Relaxed structures from a DFT study of a Ge dangling bond (backed by three Ge) near the interface of GeO2 on Ge(001)

They can include metastable forms and reference structures, such as a clean host or a free molecule. Learned potentials proposed many of the starting structures, and made any amorphous part.

A reaction's end (Ge124H7O63, charge +1), relaxed in r2SCAN:
194
Lattice="11.3532 0 0 0 11.3532 0 0.4811 -0.3806 28.5721" pbc="T T T"
O 5.025 4.801 0.101
H 4.407 9.277 0.059
O 5.796 0.537 0.566
O 3.142 2.826 0.795
O 8.602 8.201 0.791
H 11.078 5.498 1.053
Ge 2.071 7.414 1.226
Ge 7.207 1.352 1.284
Ge 9.754 9.488 1.283
Ge 1.966 1.639 1.423
Ge 4.271 4.01 1.495
Ge 10.212 4.311 1.469
Ge 3.876 9.167 1.468
Ge 7.415 7.151 1.638
Ge 0.238 8.418 2.558
Ge 8.613 11.198 2.636
Ge 2.958 5.634 2.73
Ge 3.043 11.162 2.69
Ge 0.2 2.747 2.764
Ge 5.861 2.716 2.806
Ge 8.532 5.374 2.837
Ge 5.727 8.38 2.883
Ge 10.08 1.261 4.083
H 9.426 5.918 4.075
Ge 4.459 1.218 4.17
Ge 1.572 4.208 4.189
Ge 1.524 9.865 4.153
Ge 7.196 9.885 4.169
Ge 7.161 4.06 4.337
Ge 4.399 6.9 4.275
Ge 10.42 7.253 4.394
Ge 3.023 2.724 5.54
Ge 8.718 2.676 5.603
Ge 2.978 8.421 5.587
Ge 8.663 8.499 5.604
Ge 0.12 11.258 5.591
Ge 5.805 5.54 5.718
Ge 0.275 5.587 5.74
Ge 5.86 11.259 5.673
Ge 1.576 1.331 6.975
Ge 10.103 4.149 7.03
Ge 7.282 7.009 7.016
Ge 4.413 9.82 7.027
Ge 7.297 1.309 7.075
Ge 4.399 4.095 7.083
Ge 1.658 7.022 7.125
Ge 10.086 9.866 7.071
Ge 2.987 -0.091 8.405
Ge 0.186 2.735 8.44
Ge 8.681 5.581 8.426
Ge 5.852 8.413 8.447
Ge 8.685 -0.094 8.519
Ge 5.858 2.712 8.477
Ge 3.037 5.557 8.52
Ge 0.159 8.417 8.471
Ge 1.602 9.843 9.849
Ge 4.401 1.297 9.858
Ge 10.136 1.33 9.897
Ge 1.581 4.138 9.906
Ge 7.272 4.178 9.853
Ge 4.473 6.989 9.905
Ge 10.084 6.981 9.875
Ge 7.246 9.826 9.907
Ge 0.207 -0.119 11.288
Ge 5.78 -0.118 11.293
Ge 3.024 2.717 11.312
Ge 8.711 2.794 11.26
Ge 5.866 5.551 11.316
Ge 11.5 5.566 11.294
Ge 3.03 8.44 11.272
Ge 8.671 8.393 11.309
Ge 7.206 1.397 12.581
Ge 1.596 7.01 12.646
Ge 1.635 1.26 12.732
Ge 4.428 4.154 12.746
Ge 7.249 6.973 12.743
Ge 10.137 9.813 12.689
Ge 10.109 4.164 12.758
Ge 4.391 9.836 12.783
Ge 8.631 -0.034 13.888
Ge 11.576 2.687 14.092
Ge 2.972 5.605 14.092
Ge 0.238 8.388 14.133
Ge 5.856 2.723 14.154
Ge 8.691 5.607 14.178
Ge 5.79 8.368 14.159
Ge 3 -0.114 14.287
Ge 7.324 9.863 15.317
Ge 10.068 1.245 15.371
Ge 1.635 4.12 15.498
Ge 7.265 4.17 15.574
Ge 4.279 7.019 15.626
Ge 10.194 6.966 15.58
Ge 4.531 1.264 15.666
Ge 1.562 9.777 15.734
Ge 9.173 8.947 16.579
Ge 10.893 10.768 16.729
Ge 8.95 2.877 16.781
Ge 3.34 3.037 16.924
Ge 11.364 5.259 16.906
Ge 5.644 5.459 16.894
Ge 6.038 11.124 16.907
O 10.108 4.085 17.314
Ge 2.958 8.4 17.285
O 4.495 4.254 17.532
H 6.924 0.617 17.817
O 6.383 6.441 18.184
O 8.403 8.831 18.185
O 10.804 0.165 18.349
O 8.46 2.147 18.324
H 0.595 5.613 18.252
O 2.514 2.477 18.388
Ge 4.711 9.72 18.392
O 2.096 7.426 18.571
O 3.962 11.088 19.235
O 10.68 7.496 19.33
O 6.742 3.901 19.553
Ge 9.2 8.399 19.677
O 5.507 8.742 19.651
O 1.113 9.739 19.67
Ge 8.246 3.013 19.819
Ge 6.361 7.219 19.757
Ge 0.962 8.002 19.792
Ge 11.081 10.791 19.905
Ge 2.609 2.966 20.062
O 9.638 3.995 20.166
O 3.85 4.168 20.294
O 1.129 3.776 20.473
O 7.964 7.465 20.46
O 9.725 9.846 20.522
Ge 5.513 4.403 20.718
Ge 3.967 0.229 20.899
O 5.651 6.13 20.948
O 11.502 0.732 20.96
O 2.858 1.558 21.061
O 8.042 1.9 21.149
O 5.597 0.685 21.337
Ge 10.957 3.891 21.304
O 1.254 7.579 21.464
O 3.49 10.225 21.877
Ge 6.574 1.905 22.104
O 10.869 5.426 22.087
O 5.886 3.518 22.183
Ge 11.221 1.088 22.645
O 10.693 2.748 22.592
O 5.681 8.412 22.56
Ge 0.416 6.732 22.76
O 10.027 -0.014 23.224
Ge 4.412 9.494 23.157
O 3.418 2.782 23.594
O 10.441 7.57 23.593
O 1.257 0.955 23.704
O 6.992 1.511 23.736
O 7.698 6.413 23.685
Ge 6.106 7.164 23.741
O 4.661 6.13 23.931
O 1.683 6.253 23.877
H 3.928 3.507 23.974
O 3.216 8.621 24.085
O 5.012 10.811 24.145
Ge 3.178 6.93 24.515
Ge 6.552 0.086 24.631
Ge 2.101 2.212 24.578
Ge 9.235 6.725 24.575
O 7.91 10.332 24.628
Ge 9.512 -0.295 24.876
O 1.026 3.557 24.866
O 10.043 5.25 25.081
O 6.009 8.21 25.162
O 10.486 9.768 25.522
H 9.496 0.948 25.74
Ge 11.245 4.31 25.936
O 2.786 1.505 26.027
O 8.732 7.617 26.014
O 6.4 0.67 26.279
O 3.078 6.698 26.253
Ge 7.089 8.008 26.5
O 1.71 10.149 26.486
O 10.381 2.995 26.738
O 11.782 7.715 26.929
Ge 11.515 9.435 26.861
Ge 2.646 0.133 27.073
O 0.839 5.093 27.203
O 6.384 6.614 27.288
Ge 1.727 6.613 27.384
O 6.906 9.443 27.486
O 4.184 10.763 27.494
Ge 5.928 10.921 27.534
O 8.142 4.376 27.638
Ge 9.363 3.213 28.152
Ge 6.948 5.408 28.419
O 10.774 9.924 28.381
O 1.76 0.629 28.506
O 8.591 1.659 28.491

A reaction's end (Ge124H7O63, charge +1), relaxed in r2SCAN:
194
Lattice="11.3532 0 0 0 11.3532 0 0.4811 -0.3806 28.5721" pbc="T T T"
H 4.449 9.327 0.064
O 4.932 4.939 0.171
O 5.796 0.544 0.559
O 3.168 2.829 0.818
O 8.59 8.227 0.771
H 11.143 5.437 1
Ge 2.353 7.287 1.057
Ge 7.194 1.366 1.296
Ge 9.693 9.519 1.315
Ge 1.957 1.661 1.413
Ge 4.286 4.013 1.539
Ge 10.176 4.372 1.515
Ge 3.931 9.21 1.477
Ge 7.453 7.116 1.647
H 0.878 7.719 1.729
Ge 0.166 2.753 2.74
Ge 3.042 11.193 2.692
Ge 8.56 11.219 2.675
Ge 5.924 2.777 2.828
Ge 2.966 5.589 2.8
Ge 5.752 8.354 2.874
Ge 11.329 8.558 2.915
Ge 8.728 5.592 3.016
Ge 10.069 1.268 4.092
Ge 4.485 1.26 4.162
Ge 1.512 4.187 4.213
Ge 1.58 9.905 4.207
Ge 7.176 9.862 4.2
Ge 7.257 4.162 4.32
Ge 4.405 6.912 4.292
Ge 10.138 6.993 4.373
Ge 3.011 2.727 5.543
Ge 8.703 2.687 5.615
Ge 2.976 8.406 5.623
Ge 8.634 8.47 5.636
Ge 0.1 11.268 5.614
Ge 5.811 5.536 5.724
Ge 0.193 5.561 5.74
Ge 5.838 11.261 5.679
Ge 1.568 1.337 6.991
Ge 4.401 9.823 7.049
Ge 7.28 1.309 7.074
Ge 4.389 4.099 7.08
Ge 10.086 4.119 7.069
Ge 1.601 7 7.105
Ge 7.244 7.012 7.054
Ge 10.065 9.848 7.074
Ge 2.97 -0.092 8.42
Ge 8.66 5.575 8.44
Ge 8.67 -0.096 8.517
Ge 0.173 2.723 8.471
Ge 5.841 2.711 8.48
Ge 3.007 5.558 8.506
Ge 5.827 8.415 8.479
Ge 11.493 8.41 8.475
Ge 4.388 1.298 9.866
Ge 10.118 1.316 9.912
Ge 1.572 4.137 9.915
Ge 7.251 4.174 9.864
Ge 4.437 6.984 9.912
Ge 10.067 6.976 9.882
Ge 1.582 9.836 9.856
Ge 7.235 9.829 9.917
Ge 0.19 -0.129 11.299
Ge 5.768 -0.116 11.301
Ge 3.011 2.717 11.32
Ge 8.694 2.79 11.268
Ge 5.842 5.548 11.32
Ge 11.487 5.565 11.299
Ge 3.008 8.438 11.283
Ge 8.657 8.391 11.315
Ge 7.191 1.397 12.591
Ge 1.621 1.257 12.735
Ge 1.577 7.007 12.657
Ge 7.233 6.97 12.744
Ge 10.122 9.805 12.698
Ge 4.412 4.151 12.755
Ge 10.095 4.162 12.762
Ge 4.376 9.835 12.787
Ge 8.619 -0.036 13.891
Ge 11.564 2.687 14.096
Ge 2.957 5.603 14.099
Ge 11.573 8.382 14.143
Ge 5.838 2.722 14.162
Ge 8.676 5.606 14.181
Ge 5.778 8.367 14.159
Ge 2.986 -0.114 14.289
Ge 7.311 9.862 15.318
Ge 10.058 1.242 15.372
Ge 1.62 4.119 15.507
Ge 7.25 4.169 15.575
Ge 4.271 7.018 15.626
Ge 10.177 6.963 15.591
Ge 4.514 1.264 15.674
Ge 1.55 9.775 15.732
Ge 9.16 8.95 16.582
Ge 10.885 10.768 16.731
Ge 8.934 2.872 16.775
Ge 3.326 3.039 16.933
Ge 11.347 5.255 16.915
Ge 5.635 5.46 16.897
Ge 6.026 11.124 16.908
O 10.084 4.085 17.312
Ge 2.949 8.398 17.276
O 4.489 4.252 17.534
H 6.91 0.616 17.821
O 6.375 6.442 18.188
O 8.39 8.849 18.19
O 8.452 2.14 18.32
H 0.571 5.591 18.269
O 10.809 0.162 18.354
O 2.497 2.497 18.404
Ge 4.698 9.721 18.387
O 2.085 7.406 18.547
O 3.955 -0.257 19.231
O 10.665 7.492 19.313
O 6.757 3.91 19.558
O 5.494 8.744 19.648
Ge 9.195 8.407 19.674
O 1.119 9.717 19.656
Ge 8.257 3.011 19.813
Ge 6.358 7.228 19.756
Ge 0.953 7.981 19.768
Ge 11.097 10.779 19.903
Ge 2.621 2.983 20.077
O 9.662 3.976 20.161
O 3.864 4.186 20.29
O 1.149 3.788 20.528
O 7.96 7.475 20.46
O 9.738 9.843 20.526
Ge 5.526 4.411 20.721
Ge 3.981 0.237 20.893
O 11.543 0.707 20.963
O 5.668 6.137 20.958
O 2.891 1.578 21.073
O 8.054 1.897 21.142
O 5.614 0.677 21.335
Ge 10.957 3.868 21.325
O 1.245 7.542 21.436
O 3.504 10.235 21.874
Ge 6.587 1.905 22.095
O 10.846 5.395 22.128
O 5.897 3.515 22.18
O 5.719 8.437 22.534
Ge 11.267 1.06 22.648
O 10.68 2.701 22.59
Ge 0.423 6.708 22.747
Ge 4.441 9.503 23.142
O 10.127 -0.087 23.257
O 3.414 2.871 23.583
O 7.734 6.42 23.641
O 10.48 7.564 23.614
O 1.329 0.964 23.674
O 7.008 1.516 23.728
Ge 6.143 7.17 23.694
O 1.716 6.225 23.834
O 4.704 6.121 23.855
H 3.967 3.541 24.003
O 3.243 8.606 24.047
O 5.034 10.808 24.15
Ge 3.219 6.908 24.438
Ge 6.574 0.094 24.627
Ge 2.127 2.237 24.564
Ge 9.25 6.718 24.566
O 7.935 10.344 24.617
Ge 9.538 -0.297 24.895
O 0.974 3.514 24.855
O 10.032 5.238 25.093
O 6.027 8.192 25.13
H 9.523 0.979 25.709
O 10.419 9.757 25.653
Ge 11.229 4.291 25.942
O 2.845 1.542 26.003
O 8.728 7.586 26.011
O 3.14 6.653 26.176
O 6.422 0.683 26.273
O 1.699 10.225 26.43
Ge 7.088 8.001 26.485
O 10.361 3.014 26.786
O 0.517 7.73 26.915
Ge 11.564 9.447 26.898
Ge 2.671 0.172 27.049
O 0.874 5.086 27.163
Ge 1.791 6.582 27.295
O 6.372 6.627 27.292
O 6.91 9.45 27.456
O 4.195 10.768 27.468
Ge 5.94 10.932 27.522
O 8.037 4.297 27.669
Ge 9.337 3.228 28.202
Ge 6.927 5.428 28.439
O 1.782 0.671 28.474
O 8.635 1.632 28.526
O 10.94 9.886 28.486

A reaction's end (Ge124H7O63, charge +1), relaxed in r2SCAN:
194
Lattice="11.3532 0 0 0 11.3532 0 0.4811 -0.3806 28.5721" pbc="T T T"
O 8.31 1.951 0.02
H 4.362 9.255 0.059
O 4.856 5.027 0.184
O 5.852 0.545 0.583
O 3.156 2.83 0.853
O 8.474 8.35 0.856
Ge 7.262 1.362 1.302
Ge 10.521 4.706 1.274
Ge 2.009 7.4 1.27
Ge 9.756 9.5 1.322
Ge 1.922 1.683 1.452
Ge 4.251 4.056 1.526
Ge 3.848 9.145 1.477
Ge 7.45 7.098 1.653
Ge 0.075 2.843 2.669
Ge 0.185 8.364 2.666
Ge 3.039 11.175 2.697
Ge 8.615 11.207 2.705
Ge 5.936 2.796 2.807
Ge 2.893 5.633 2.803
Ge 8.831 5.517 2.893
Ge 5.721 8.337 2.869
Ge 4.49 1.264 4.115
Ge 10.097 1.296 4.076
Ge 1.512 9.872 4.134
Ge 1.498 4.16 4.176
Ge 10.166 7.012 4.229
Ge 7.18 9.846 4.159
Ge 7.288 4.205 4.257
Ge 4.38 6.905 4.287
Ge 3.012 2.722 5.535
Ge 8.704 2.703 5.593
Ge 2.945 8.425 5.6
Ge 8.667 8.442 5.584
Ge 0.108 11.253 5.593
Ge 5.817 5.534 5.705
Ge 0.184 5.59 5.688
Ge 5.845 11.256 5.657
Ge 1.568 1.322 6.962
Ge 7.281 1.317 7.039
Ge 10.095 4.141 7.025
Ge 7.259 7.016 7.01
Ge 4.394 9.825 7.011
Ge 10.061 9.843 7.035
Ge 4.392 4.1 7.055
Ge 1.592 7.001 7.073
Ge 2.972 -0.092 8.417
Ge 0.177 2.727 8.448
Ge 8.664 5.581 8.431
Ge 8.67 -0.101 8.501
Ge 5.841 2.71 8.475
Ge 3.004 5.558 8.493
Ge 5.834 8.416 8.454
Ge 11.486 8.411 8.467
Ge 7.255 4.174 9.845
Ge 1.582 9.833 9.838
Ge 4.389 1.298 9.854
Ge 10.118 1.318 9.882
Ge 1.571 4.136 9.895
Ge 4.439 6.989 9.883
Ge 10.067 6.98 9.869
Ge 7.233 9.831 9.896
Ge 0.189 -0.126 11.296
Ge 5.77 -0.116 11.304
Ge 3.009 2.715 11.325
Ge 8.696 2.787 11.267
Ge 5.844 5.553 11.314
Ge 11.49 5.564 11.301
Ge 3.011 8.436 11.282
Ge 8.656 8.394 11.318
Ge 7.2 1.389 12.586
Ge 1.621 1.25 12.732
Ge 4.42 4.151 12.745
Ge 1.584 7.004 12.65
Ge 7.231 6.974 12.738
Ge 10.13 9.801 12.693
Ge 10.098 4.159 12.754
Ge 4.377 9.834 12.781
Ge 8.623 -0.042 13.909
Ge 11.565 2.686 14.109
Ge 2.965 5.6 14.11
Ge 5.849 2.721 14.166
Ge 8.678 5.603 14.185
Ge 5.777 8.367 14.172
Ge 11.584 8.38 14.151
Ge 2.987 -0.119 14.3
Ge 7.307 9.86 15.334
Ge 10.06 1.242 15.382
Ge 1.622 4.121 15.509
Ge 7.253 4.17 15.578
Ge 4.268 7.024 15.633
Ge 10.177 6.964 15.587
Ge 4.521 1.262 15.667
Ge 1.554 9.773 15.745
Ge 9.159 8.945 16.601
Ge 8.934 2.872 16.799
Ge 10.884 10.769 16.75
Ge 6.023 -0.226 16.926
Ge 3.331 3.034 16.94
Ge 11.351 5.261 16.926
Ge 5.639 5.465 16.912
O 10.098 4.08 17.309
Ge 2.952 8.398 17.306
O 4.488 4.256 17.53
H 6.915 0.628 17.825
O 6.369 6.455 18.194
O 8.405 8.821 18.208
O 8.45 2.152 18.342
H 0.575 5.598 18.279
O 10.799 0.157 18.368
O 2.527 2.46 18.402
Ge 4.702 9.724 18.419
O 2.089 7.404 18.566
O 10.681 7.477 19.341
O 3.954 11.092 19.256
O 6.752 3.92 19.567
O 1.112 9.717 19.646
Ge 9.207 8.383 19.699
O 5.515 8.748 19.664
Ge 8.253 3.026 19.84
Ge 6.358 7.22 19.778
Ge 0.965 7.981 19.801
Ge 11.091 10.775 19.922
Ge 2.618 2.964 20.078
O 9.651 4.006 20.164
O 3.861 4.168 20.284
O 1.13 3.774 20.452
O 7.965 7.45 20.473
O 9.736 9.83 20.538
Ge 5.516 4.403 20.736
Ge 3.979 0.235 20.923
O 11.535 0.706 20.972
O 5.64 6.133 20.958
O 2.874 1.568 21.085
O 8.053 1.913 21.165
O 5.614 0.702 21.322
Ge 10.97 3.892 21.307
O 1.282 7.567 21.465
O 3.507 10.227 21.892
Ge 6.585 1.907 22.123
O 10.9 5.427 22.09
O 5.89 3.518 22.196
O 10.693 2.731 22.569
O 5.693 8.416 22.561
Ge 11.248 1.082 22.657
Ge 0.449 6.728 22.776
O 10.051 -0.008 23.247
Ge 4.432 9.498 23.176
O 3.393 2.849 23.617
O 10.467 7.589 23.567
O 1.306 0.953 23.681
O 7.72 6.436 23.669
O 7.004 1.514 23.751
Ge 6.124 7.176 23.751
O 4.683 6.139 23.944
O 1.718 6.249 23.887
H 3.931 3.53 24.041
O 3.232 8.626 24.096
O 5.042 10.826 24.14
Ge 3.203 6.937 24.543
Ge 2.095 2.221 24.595
Ge 9.257 6.755 24.556
O 7.946 10.344 24.647
Ge 6.581 0.086 24.654
Ge 9.545 -0.275 24.908
O 0.931 3.49 24.854
O 10.064 5.289 25.074
O 6.03 8.235 25.159
O 10.535 9.799 25.548
H 9.522 0.977 25.76
O 2.809 1.508 26.025
Ge 11.214 4.298 25.958
O 8.761 7.685 25.973
O 6.43 0.665 26.3
O 3.117 6.722 26.28
Ge 7.11 8.01 26.498
O 1.752 10.152 26.522
O 10.288 3.057 26.769
O 0.471 7.715 26.899
Ge 11.555 9.437 26.888
Ge 2.671 0.153 27.099
O 0.927 5.06 27.14
O 6.484 6.537 27.187
Ge 1.748 6.601 27.395
O 6.892 9.42 27.51
O 4.212 10.797 27.531
H 9.661 6.332 27.566
Ge 5.956 10.924 27.562
O 7.892 4.071 27.825
H 10.011 5.955 28.104
Ge 9.394 3.237 28.303
Ge 6.921 5.391 28.44
O 10.82 9.9 28.417
O 1.773 0.662 28.513

A reaction's end (Ge124H7O63, charge +1), relaxed in r2SCAN:
194
Lattice="11.3532 0 0 0 11.3532 0 0.4811 -0.3806 28.5721" pbc="T T T"
H 4.471 9.281 0.067
O 4.94 4.939 0.197
O 5.803 0.55 0.567
O 3.164 2.832 0.816
O 8.602 8.208 0.783
H 11.174 5.397 1.008
Ge 1.956 7.695 1.065
Ge 7.251 1.302 1.29
Ge 9.78 9.449 1.32
Ge 1.984 1.632 1.429
Ge 4.357 3.934 1.525
Ge 10.198 4.338 1.519
Ge 3.933 9.202 1.476
Ge 7.481 7.089 1.649
H 2.398 6.207 1.664
Ge 0.179 2.708 2.744
Ge 0.194 8.39 2.683
Ge 3.074 11.176 2.711
Ge 8.622 11.151 2.656
Ge 5.995 2.716 2.838
Ge 5.767 8.325 2.864
Ge 3.122 5.378 3.038
Ge 8.765 5.571 3.022
Ge 10.076 1.235 4.097
Ge 4.518 1.231 4.17
Ge 7.208 9.836 4.189
Ge 1.546 9.868 4.155
Ge 1.495 4.093 4.29
Ge 7.285 4.151 4.321
Ge 4.441 6.942 4.348
Ge 10.234 7.003 4.285
Ge 3.053 2.668 5.587
Ge 8.722 2.665 5.617
Ge 2.958 8.423 5.623
Ge 8.702 8.434 5.585
Ge 0.127 11.235 5.6
Ge 5.849 5.511 5.747
Ge 0.195 5.559 5.74
Ge 5.873 11.229 5.68
Ge 1.574 1.293 7.005
Ge 7.297 7.012 7.038
Ge 4.417 9.809 7.048
Ge 7.3 1.29 7.077
Ge 4.411 4.083 7.096
Ge 10.098 4.108 7.069
Ge 1.619 6.983 7.106
Ge 10.085 9.828 7.061
Ge 8.678 5.56 8.445
Ge 2.991 11.238 8.432
Ge 0.193 2.711 8.467
Ge 5.864 2.69 8.489
Ge 3.025 5.547 8.512
Ge 0.154 8.393 8.472
Ge 5.857 8.4 8.465
Ge 8.694 11.235 8.511
Ge 4.401 1.285 9.872
Ge 10.137 1.301 9.907
Ge 1.587 4.124 9.916
Ge 7.271 4.16 9.868
Ge 4.465 6.973 9.905
Ge 10.083 6.965 9.885
Ge 1.597 9.813 9.86
Ge 7.252 9.818 9.915
Ge 0.208 -0.142 11.299
Ge 5.786 -0.128 11.302
Ge 3.027 2.707 11.326
Ge 8.715 2.774 11.268
Ge 5.86 5.536 11.32
Ge 11.503 5.553 11.301
Ge 3.03 8.421 11.281
Ge 8.672 8.38 11.317
Ge 7.207 1.386 12.591
Ge 1.634 1.246 12.738
Ge 1.595 6.997 12.656
Ge 7.247 6.96 12.745
Ge 10.137 9.796 12.7
Ge 4.429 4.144 12.757
Ge 10.111 4.15 12.762
Ge 4.392 9.823 12.787
Ge 8.632 -0.045 13.894
Ge 11.575 2.675 14.1
Ge 2.972 5.595 14.1
Ge 0.238 8.374 14.144
Ge 5.86 2.717 14.163
Ge 8.691 5.595 14.179
Ge 5.792 8.357 14.161
Ge 3.002 -0.124 14.29
Ge 7.325 9.851 15.319
Ge 10.064 1.236 15.378
Ge 1.634 4.111 15.502
Ge 7.269 4.163 15.582
Ge 4.281 7.013 15.629
Ge 10.191 6.953 15.588
Ge 4.533 1.258 15.668
Ge 1.564 9.77 15.736
Ge 9.174 8.938 16.583
Ge 10.894 10.76 16.73
Ge 8.95 2.868 16.793
Ge 3.342 3.033 16.924
Ge 11.365 5.249 16.913
Ge 5.647 5.457 16.897
Ge 6.045 11.122 16.905
O 10.121 4.063 17.326
Ge 2.964 8.4 17.284
O 4.499 4.249 17.532
H 6.934 0.615 17.812
O 6.384 6.449 18.183
O 8.404 8.837 18.19
O 10.796 0.164 18.347
O 8.449 2.15 18.34
H 0.596 5.609 18.258
O 2.51 2.482 18.388
Ge 4.711 9.731 18.389
O 2.1 7.425 18.567
O 3.962 -0.245 19.224
O 10.682 7.499 19.325
O 6.723 3.912 19.553
O 5.513 8.759 19.648
Ge 9.205 8.403 19.68
O 1.117 9.744 19.656
Ge 8.23 3.028 19.826
Ge 6.364 7.235 19.751
Ge 0.965 8.007 19.782
Ge 11.085 10.794 19.903
Ge 2.6 2.99 20.056
O 9.619 4.017 20.168
O 3.83 4.204 20.284
O 1.113 3.795 20.46
O 7.965 7.472 20.461
O 9.736 9.846 20.528
Ge 5.493 4.429 20.711
Ge 3.961 0.251 20.886
O 5.645 6.154 20.943
O 11.517 0.736 20.954
O 2.862 1.587 21.06
O 8.027 1.932 21.17
O 5.589 0.7 21.342
Ge 10.945 3.911 21.296
O 1.255 7.592 21.456
O 3.48 10.244 21.859
Ge 6.548 1.936 22.107
O 10.853 5.446 22.082
O 5.854 3.544 22.178
Ge 11.229 1.103 22.634
O 10.697 2.761 22.582
O 5.691 8.454 22.558
Ge 0.421 6.742 22.749
Ge 4.401 9.518 23.142
O 10.032 0.002 23.212
O 3.393 2.829 23.591
O 10.467 7.587 23.608
O 1.261 0.973 23.7
O 7.713 6.451 23.663
Ge 6.12 7.197 23.727
O 6.934 1.558 23.75
O 1.701 6.235 23.838
O 4.682 6.148 23.894
H 3.932 3.521 23.992
O 3.204 8.624 24.05
O 4.969 10.83 24.156
Ge 3.19 6.931 24.465
Ge 6.506 0.12 24.63
Ge 2.094 2.231 24.581
Ge 9.243 6.745 24.569
O 7.875 10.383 24.59
Ge 9.455 -0.204 24.853
O 0.998 3.555 24.889
O 10.011 5.248 25.078
O 6.01 8.217 25.164
O 10.396 9.892 25.596
H 9.403 1.075 25.659
Ge 11.213 4.32 25.945
O 2.807 1.521 26.016
O 8.738 7.639 26.006
O 3.08 6.698 26.205
O 6.376 0.686 26.286
Ge 7.094 8.01 26.5
O 1.702 10.184 26.459
O 11.755 7.757 26.703
O 10.364 3.022 26.776
Ge 11.502 9.48 26.836
Ge 2.654 0.15 27.063
O 0.811 5.151 27.182
O 6.407 6.603 27.278
Ge 1.674 6.685 27.262
O 6.909 9.452 27.48
O 4.181 10.758 27.501
Ge 5.926 10.926 27.538
O 8.037 4.257 27.692
Ge 9.353 3.2 28.206
Ge 6.944 5.415 28.445
O 10.903 9.857 28.442
O 1.78 0.653 28.498
O 8.665 1.596 28.515
